Relaxed structures: amorphous B56Si44 oxynitride with 6% N

A learned potential made each cell by melting and quenching, and DFT then relaxed it at 0 K.

A cell of the glass, with its volume free (B22N4O61Si17), relaxed in r2SCAN+rVV10:
104
Lattice="11.1443 0 0 0 11.1443 0 0 0 11.1443" pbc="T T T"
O 10.975 8.269 0.046
Si 5.522 9.585 0.024
O 1.8 2.063 0.129
O 3.685 4.514 0.561
Si 5.914 2.369 0.692
O 8.335 4.352 0.723
B 10.412 7.2 0.684
Si 10.127 1.372 0.792
O 6.954 9.653 0.845
O 4.298 10.008 1.004
Si 2.184 4.561 1.115
O 4.664 1.483 1.159
Si 1.656 1.744 1.745
O 8.931 1.979 1.662
O 1.998 6.063 1.696
O 0.159 1.134 1.892
Si 4.13 0.184 1.952
O 6.587 2.967 2.029
Si 8.158 3.356 1.959
O 10.679 6.897 1.99
B 7.31 9.345 2.128
O 2.603 0.561 2.286
N 1.874 3.351 2.383
O 8.575 9.486 2.614
Si 0.91 6.611 2.782
O 6.365 8.874 3.027
O 8.658 4.071 3.312
O 4.917 11.031 3.343
O 1.431 7.863 3.658
O 0.801 5.379 3.823
O 3.889 8.622 3.756
Si 5.203 9.538 3.923
Si 1.712 4.017 3.975
B 8.593 9.641 4.001
B 9.037 3.489 4.484
O 3.241 4.294 4.514
O 8.103 10.833 4.471
O 8.903 2.15 4.655
Si 2.682 8.055 4.667
O 9.009 8.658 4.84
O 5.631 5.637 5.075
N 0.702 3.314 5.17
O 9.58 4.295 5.446
O 3.19 6.682 5.368
Si 8.411 0.88 5.507
Si 4.073 5.306 5.492
O 7.689 6.83 5.47
O 5.592 9.548 5.499
B 6.371 6.615 5.698
O 2.071 1.399 5.834
B 10.89 4.311 5.759
O 2.319 9.133 5.823
B 8.454 7.92 5.854
B 0.936 2.169 5.973
O 7.084 1.307 6.332
O 9.523 0.331 6.544
B 5.246 8.7 6.539
O 5.703 7.428 6.594
O 0.146 5.274 6.66
B 2.739 1.198 7.038
O 0.096 1.878 7.025
N 4.137 4.553 7.034
O 8.709 8.269 7.15
Si 2.827 9.534 7.324
B 10.447 0.844 7.415
B 6.899 2.086 7.437
B 1.258 5.269 7.445
B 3.081 3.619 7.473
O 4.372 9.087 7.501
O 3.336 2.279 7.632
O 7.584 3.26 7.606
O 2.781 11.117 7.611
O 1.82 4.046 7.733
O 1.843 6.422 7.871
B 4.911 4.865 8.211
O 6.258 5.124 8.253
O 6.069 1.633 8.437
B 7.402 4.377 8.391
B 1.273 7.537 8.41
O 1.884 8.765 8.388
B 8.471 8.384 8.489
O 10.558 0.342 8.676
O 0.069 7.392 9.007
O 7.299 7.937 9.03
O 8 0.041 9.064
O 8.389 4.776 9.257
O 4.189 4.855 9.396
N 9.459 9.028 9.389
Si 6.616 0.658 9.6
Si 9.452 10.713 9.599
B 10.566 8.245 9.854
O 5.555 10.646 9.948
B 6.591 7.465 10.111
O 5.445 8.101 10.542
B 4.473 4.326 10.62
Si 8.333 5.468 10.734
O 5.56 3.522 10.755
O 6.978 6.367 10.819
O 10.64 2.522 10.862
B 0.78 2.967 10.941
O 6.936 1.453 10.977
O 1.094 4.302 11.045
O 9.573 6.444 11.038
O 9.729 0.04 11.125

A cell of the glass, with its volume free (B22N4O61Si17), relaxed in r2SCAN+rVV10:
104
Lattice="10.8359 0 0 0 10.8359 0 0 0 10.8359" pbc="T T T"
O 4.376 3.798 0.232
O 7.753 1.876 0.424
B 4.739 5.071 0.522
Si 6.968 8.219 0.465
O 8.206 9.277 0.474
Si 8.623 3.216 0.644
Si 9.777 9.085 0.557
O 5.429 0.731 0.689
B 0.689 0.653 0.776
O 1.838 10.68 0.756
O 7.657 4.492 0.896
O 5.682 8.995 1.018
O 10.599 5.887 1.079
O 10.365 10.463 1.262
O 7.369 6.998 1.459
O 5.317 5.338 1.739
O 2.415 8.113 1.671
O 10.159 8.09 1.767
Si 5.431 10.403 1.821
Si 6.915 5.511 1.927
O 9.461 3.043 2.018
Si 2.457 9.739 1.976
B 10.35 6.769 2.084
O 0.528 1.315 2.269
O 3.899 10.314 2.357
O 1.095 3.85 2.523
B 2.949 7.229 2.607
Si 10.797 2.778 2.831
O 2.52 5.93 2.764
O 6.5 10.681 2.948
Si 10.804 10.669 2.888
O 10.279 6.389 3.391
O 3.909 7.732 3.417
N 1.414 9.959 3.363
Si 2.131 4.569 3.546
O 7.319 5.261 3.482
O 9.525 10.661 3.794
O 3.299 3.503 3.92
B 6.668 0.138 4.378
O 10.659 2.44 4.383
O 2.456 1.322 4.47
B 8.801 9.696 4.53
O 7.232 1.468 4.569
O 5.378 5.975 4.636
B 6.641 5.48 4.667
B 3.206 2.428 4.784
Si 10.258 7.151 4.848
O 9.444 8.516 4.782
Si 2.078 10.607 4.835
O 1.359 4.839 4.949
Si 4.457 7.256 4.876
O 7.583 9.956 4.949
O 5.378 0.047 5.049
O 0.973 7.465 5.241
B 4.71 9.767 5.312
O 3.325 9.795 5.412
O 5.276 8.511 5.466
B 7.492 2.081 5.725
O 8.578 2.945 5.813
O 3.209 6.839 5.794
Si 10.121 2.579 5.91
O 7.191 5.204 5.877
O 3.806 2.494 6.007
O 9.587 6.18 5.964
B 1.881 6.754 5.985
O 0.939 10.479 5.967
B 0.964 4.746 6.292
O 0.17 3.711 6.663
O 10.255 1.236 6.795
O 6.784 1.933 6.893
Si 8.324 5.731 6.888
B 0.142 0.097 6.971
B 3.524 1.712 7.097
N 1.409 5.843 7.089
O 4.451 0.907 7.671
O 2.253 1.81 7.678
O 7.782 7.006 7.737
O 8.692 4.585 8.016
Si 5.926 1.439 8.119
O 10.765 10.251 8.147
O 5.532 6.497 8.303
O 1.066 8.149 8.251
B 2.208 2.78 8.647
Si 1.684 6.665 8.563
B 6.731 7.084 8.606
O 3.266 6.899 8.697
B 0.245 9.086 8.773
O 3.389 3.426 8.942
O 6.733 0.43 9.15
O 1.045 3.176 9.221
B 9.345 4.627 9.211
B 4.451 6.47 9.158
N 5.636 2.549 9.442
O 9.738 5.852 9.685
B 4.457 3.252 9.801
O 6.857 7.749 9.782
B 0.02 2.677 9.969
O 1.2 6.106 10.019
O 10.533 8.834 10.024
N 9.629 3.443 10.081
Si 6.433 1.396 10.472
O 4.618 6.088 10.462
B 10.802 5.961 10.563
O 0.247 1.502 10.658

A cell of the glass, with its volume free (B20N4O58Si17), relaxed in r2SCAN+rVV10:
99
Lattice="10.9632 0 0 0 10.9632 0 0 0 10.9632" pbc="T T T"
O 7.327 5.626 0.065
Si 6.111 6.638 0.265
B 1.193 7.556 0.38
B 7.586 8.987 0.406
B 4.595 10.64 0.396
Si 8.879 5.457 0.5
O 7.432 2.74 0.665
O 6.625 8.074 0.791
O 2.174 6.806 0.988
B 8.713 2.821 1.126
O 0.151 8.047 1.095
O 0.114 0.068 1.236
O 9.277 4.054 1.197
O 5.117 5.943 1.335
O 8.508 9.421 1.297
O 3.781 10.41 1.393
O 9.466 1.76 1.476
O 9.164 6.509 1.696
B 10.006 0.612 1.915
O 2.89 2.227 2.214
B 3.229 3.576 2.246
O 4.56 3.864 2.324
O 2.262 4.525 2.298
B 5.356 4.98 2.287
Si 10.394 7.298 2.353
Si 2.065 6.112 2.461
B 3.984 10.4 2.768
Si 8.768 9.518 2.898
O 9.486 10.96 3.04
O 0.579 6.389 3.059
O 6.492 0.431 3.153
O 6.359 5.078 3.216
O 4.966 9.573 3.279
B 3.094 1.61 3.408
O 9.785 8.361 3.4
B 6.247 10.05 3.384
O 3.189 6.728 3.466
O 3.244 0.243 3.552
O 7.318 9.247 3.599
O 7.064 2.609 3.85
B 6.401 1.438 4.07
O 3.278 2.42 4.489
Si 6.635 4.06 4.472
B 3.639 7.209 4.638
O 5.559 1.266 5.156
O 4.805 6.744 5.195
O 5.292 3.834 5.376
O 7.806 4.604 5.425
O 2.935 8.142 5.404
Si 4.489 2.433 5.576
O 10.493 0.073 5.754
O 8.164 10.639 5.868
B 0.68 0.553 6.172
O 6.393 8.569 6.205
O 8.866 6.761 6.328
B 9.27 0.329 6.371
N 1.816 0.989 6.521
Si 5.621 7.202 6.51
Si 8.012 5.457 6.796
Si 7.456 9.586 6.899
O 3.852 2.277 7.034
Si 2.723 7.911 6.98
B 9.467 7.714 7.094
O 6.5 6.059 7.157
B 2.539 1.897 7.314
O 1.933 6.549 7.256
O 9.214 1.155 7.428
B 0.554 6.421 7.449
O 10.793 7.606 7.414
O 8.748 8.805 7.516
O 0.023 5.218 7.638
O 4.339 7.575 7.67
O 2.191 9.161 7.824
O 8.629 4.726 8.048
O 6.585 10.369 7.988
O 1.96 2.464 8.399
Si 9.233 1.516 9.025
Si 10.164 4.588 8.96
B 4.496 7.682 9.179
O 9.78 2.996 9.262
Si 2.176 9.105 9.457
Si 6.786 10.806 9.548
O 10.335 0.487 9.672
N 7.656 1.307 9.655
Si 1.746 3.165 9.822
O 0.761 4.393 9.778
O 5.366 6.866 9.763
O 3.717 8.588 9.779
N 5.679 2.895 10.023
O 1.285 7.891 10.015
O 9.716 5.703 10.118
O 7.606 9.501 10.116
B 4.478 3.267 10.178
O 1.783 10.479 10.157
B 6.902 2.344 10.425
O 3.245 3.67 10.359
N 5.354 10.914 10.385
Si 0.612 0.533 10.715
O 1.284 1.987 10.835

A cell of the glass, with its volume free (B21N3O59Si16), relaxed in r2SCAN+rVV10:
99
Lattice="11.1122 0 0 0 11.1122 0 0 0 11.1122" pbc="T T T"
O 8.722 0.81 0.077
B 10.461 3.783 0.146
B 3.215 7.281 0.338
O 4.349 6.533 0.44
Si 7.922 10.574 0.433
O 10.286 2.483 0.522
N 9.007 9.283 0.815
O 0.057 4.595 0.995
O 2.697 10.896 1.189
O 2.692 7.926 1.448
O 6.59 5.88 1.602
O 6.909 10.956 1.613
Si 5.013 6.158 1.883
B 10.571 5.02 2.143
O 9.2 5.199 2.095
B 9.583 9.225 2.131
O 4.169 4.883 2.46
B 3.463 8.191 2.549
O 10.446 8.215 2.545
O 4.844 0.392 2.572
B 5.994 10.732 2.573
Si 7.731 5.478 2.679
Si 3.313 10.915 2.678
N 4.655 7.442 2.972
O 9.285 10.255 3.015
O 0.207 5.185 3.263
O 7.216 4.132 3.422
N 3.418 9.382 3.371
O 6.158 9.73 3.505
O 2.364 0.77 3.554
O 7.768 6.711 3.742
O 10.814 1.13 3.774
B 3.993 4.872 3.845
B 2.444 2.057 3.957
Si 4.931 8.791 4.032
O 3.687 2.628 4.106
Si 11.039 8.17 4.09
B 6.134 3.835 4.17
Si 10.186 10.84 4.236
O 1.335 2.783 4.253
O 1.235 7.248 4.306
O 2.792 5.197 4.41
Si 1.24 5.612 4.447
B 0.086 2.23 4.469
O 6.003 2.519 4.541
O 0.222 9.709 4.508
O 5.163 4.739 4.582
B 4.775 1.976 4.651
Si 8.62 6.559 5.103
O 9.885 7.56 5.062
O 9.126 5.036 5.2
O 4.623 0.814 5.37
O 10.381 2.791 5.388
O 9.384 11.096 5.612
O 4.982 8.655 5.651
O 0.55 5.087 5.843
Si 10.261 4.261 6.046
B 3.648 0.649 6.31
O 7.704 6.761 6.423
O 8.056 9.05 6.418
O 2.842 1.694 6.66
Si 9.042 10.237 6.924
O 3.494 10.553 6.891
B 7.843 7.911 7.128
Si 4.555 9.327 7.073
O 9.73 4.113 7.56
O 10.383 9.629 7.588
B 2.434 2.093 7.905
O 5.83 9.908 7.88
O 3.741 8.278 7.999
O 8.238 11.082 8.018
O 1.107 1.963 8.222
O 7.918 7.943 8.493
O 1.235 8.949 8.59
B 11.017 9.192 8.711
Si 6.821 10.844 8.749
O 6.202 1.22 8.842
O 3.348 2.639 8.751
Si 8.856 4.222 8.917
O 8.07 5.629 8.983
O 7.744 3.053 9.09
Si 2.7 8.674 9.186
B 6.5 2.504 9.253
B 8.297 6.913 9.334
B 0.626 1.367 9.353
O 10.394 1.321 9.575
B 4.251 2.371 9.742
O 5.414 3.136 9.802
O 10.378 9.054 9.917
O 3.282 10.022 9.901
O 9.959 4.245 10.092
O 2.621 7.466 10.245
O 7.048 10.188 10.22
O 1.442 0.754 10.255
O 8.913 7.273 10.497
O 4.005 1.373 10.647
Si 2.871 0.211 10.768
B 9.799 1.504 10.8
B 9.456 8.509 10.758

A cell of the glass, with its volume free (B22N4O61Si17), relaxed in r2SCAN+rVV10:
104
Lattice="11.1474 0 0 0 11.1474 0 0 0 11.1474" pbc="T T T"
O 2.133 1.426 0.219
O 4.299 2.925 0.262
B 4.566 4.245 0.306
O 9.877 7.215 0.335
B 10.488 6.001 0.374
O 6.809 7.037 0.623
O 0.087 3.065 0.673
O 5.439 9.382 0.741
O 7.744 1.365 0.817
O 8.167 9.18 0.928
Si 3.425 1.823 1.091
Si 4.003 10.042 1.098
O 4.274 0.478 1.27
O 10.111 5.081 1.291
Si 6.687 8.536 1.285
Si 9.481 8.333 1.42
O 4.388 4.92 1.514
B 10.744 3.898 1.619
O 10.773 9.26 1.731
B 7.4 2.233 1.821
B 3.801 6.035 1.877
O 8.334 3.148 2.266
N 3.165 7.053 2.257
O 3.326 9.469 2.441
O 6.173 2.209 2.471
O 2.868 2.458 2.46
B 2.611 8.296 2.609
O 9.073 7.648 2.86
O 6.591 8.428 2.901
O 10.932 3.684 2.954
B 0.24 9.16 2.977
O 1.353 8.405 3.144
B 8.058 4.007 3.322
B 5.871 3.113 3.491
O 6.795 4.061 3.843
Si 7.938 8.335 3.812
B 10.348 4.494 3.926
O 9.012 4.75 3.934
Si 3.181 2.572 4.037
O 10.83 9.782 4.044
O 4.705 3.097 4.176
O 8.434 9.837 4.208
B 9.662 10.417 4.357
O 3.027 1.126 4.729
O 2.172 3.594 4.767
O 9.735 0.527 4.897
N 0.073 4.891 5.004
O 7.611 7.489 5.116
B 0.898 3.673 5.278
O 0.151 2.547 5.646
B 0.122 6.092 5.745
O 10.311 7.083 5.905
O 0.967 0.097 6.049
Si 10.807 1.05 6
Si 2.49 0.599 6.153
B 7.281 7.315 6.407
O 1.187 6.356 6.628
O 3.474 10.563 6.59
O 7.602 6.128 7.014
B 10.403 7.51 7.229
N 6.527 8.279 7.186
O 2.55 1.766 7.278
O 1.461 4.145 7.278
O 10.066 0.881 7.444
B 6.836 9.69 7.419
O 8.095 10.254 7.384
O 7.637 1.815 7.58
B 1.516 5.482 7.597
O 10.983 8.676 7.62
O 5.833 10.536 7.814
Si 4.255 10.201 7.935
Si 8.572 0.553 8.016
O 4.754 6.064 7.979
O 6.063 3.849 8.148
Si 2.162 2.994 8.218
O 9.858 6.669 8.218
Si 5.296 7.583 8.228
O 4.048 8.603 8.171
O 8.682 4.184 8.331
Si 8.484 5.796 8.327
Si 7.448 3.126 8.507
O 3.525 3.695 8.703
Si 4.815 4.639 8.772
O 1.811 5.895 8.862
Si 0.318 9.128 9.117
O 1.54 10.193 9.117
O 3.733 10.983 9.253
O 1.101 2.62 9.372
O 7.758 6.135 9.747
O 5.893 7.621 9.728
N 8.647 0.58 9.761
B 0.992 6.499 9.789
O 10.181 9.835 9.812
O 0.876 7.84 9.894
B 2.683 10.325 9.868
O 7.357 2.653 10.063
B 9.912 11.133 10.17
O 5.005 4.951 10.375
B 6.824 6.894 10.405
B 7.924 1.525 10.609
O 0.354 5.667 10.658
O 10.875 0.74 10.758
Si 0.727 1.991 10.825
O 2.872 9.771 11.09

A cell of the glass, with its volume free (B22N4O61Si17), relaxed in r2SCAN+rVV10:
104
Lattice="11.1572 0 0 0 11.1572 0 0 0 11.1572" pbc="T T T"
O 3.928 3.642 0.368
O 8.043 8.412 0.354
B 0.686 8.871 0.502
O 10.495 8.857 0.598
N 8.781 11.093 0.715
Si 5.126 4.518 1.011
O 3.305 10.099 0.995
O 0.688 5.548 1.153
O 6.315 3.511 1.401
N 1.477 8.126 1.482
B 8.115 7.78 1.577
O 7.758 6.47 1.76
O 8.083 2.11 2.082
B 7.489 3.328 2.08
Si 2.817 9.016 2.099
Si 8.767 0.652 2.276
O 4.548 5.274 2.31
Si 0.944 6.676 2.275
O 3.942 7.903 2.475
O 8.636 8.472 2.649
O 5.562 0.202 2.709
O 10.276 0.773 2.833
O 8.028 4.364 2.787
B 7.569 5.656 2.858
O 10.683 6.843 3.025
Si 3.814 6.435 3.162
N 2.127 6.05 3.397
O 2.316 9.788 3.438
O 7.91 11.055 3.442
Si 9.847 8.083 3.639
B 6.592 0.082 3.659
B 4.937 0.799 3.841
O 10.846 9.339 3.784
B 11.017 1.265 3.855
N 3.848 1.637 3.923
O 6.903 6.085 3.967
O 10.932 2.587 4.19
B 3.403 2.798 4.168
B 1.873 4.889 4.242
O 2.967 4 4.387
Si 1.022 10.046 4.378
O 0.751 0.474 4.525
O 4.642 6.428 4.556
O 5.919 0.458 4.826
B 5.835 5.769 4.756
O 0.77 4.54 4.95
O 9.272 7.566 5.056
B 0.293 3.262 5.261
O 5.86 4.805 5.731
O 1.279 9.4 5.832
O 2.65 7.505 5.959
B 1.414 8.064 6.111
O 0.326 2.722 6.513
B 4.787 4.452 6.536
O 0.354 7.28 6.459
Si 9.919 7.602 6.533
O 4.603 3.141 6.884
O 3.9 5.357 7.034
Si 3.612 6.947 7.114
O 9.7 9.08 7.08
O 5 7.764 7.191
O 9.217 6.54 7.531
O 8.242 0.083 7.644
O 10.786 0.173 7.562
Si 10.972 1.782 7.744
O 6.85 2.327 7.803
Si 9.551 10.349 8.003
Si 5.268 2.322 8.104
O 9.494 2.357 8.158
O 7.383 7.887 8.18
O 4.623 0.855 8.292
Si 8.1 1.526 8.369
B 8.144 6.768 8.355
O 2.775 7.209 8.471
Si 5.849 8.305 8.466
O 5.728 9.917 8.53
B 4.661 10.734 8.78
O 0.845 1.831 8.951
O 7.851 5.845 9.322
O 5.072 3.129 9.514
O 3.609 10.232 9.504
O 2.723 3 9.608
B 2.482 6.554 9.62
O 9.424 9.882 9.57
B 1.911 1.925 9.764
O 1.21 6.113 9.787
O 5.312 7.62 9.82
O 7.873 1.195 9.948
B 8.797 5.319 10.142
B 3.913 3.239 10.231
O 8.726 3.997 10.543
O 9.881 6.087 10.51
B 4.81 6.561 10.495
O 11.12 3.824 10.551
O 3.44 6.326 10.573
O 2.233 0.955 10.693
B 9.883 3.256 10.696
O 1.276 9.625 10.666
Si 2.619 10.545 10.741
Si 0.185 5.411 10.796
B 8.797 1.056 10.933
O 9.834 1.947 11.053
O 5.619 5.683 11.143
Si 9.157 9.581 11.154
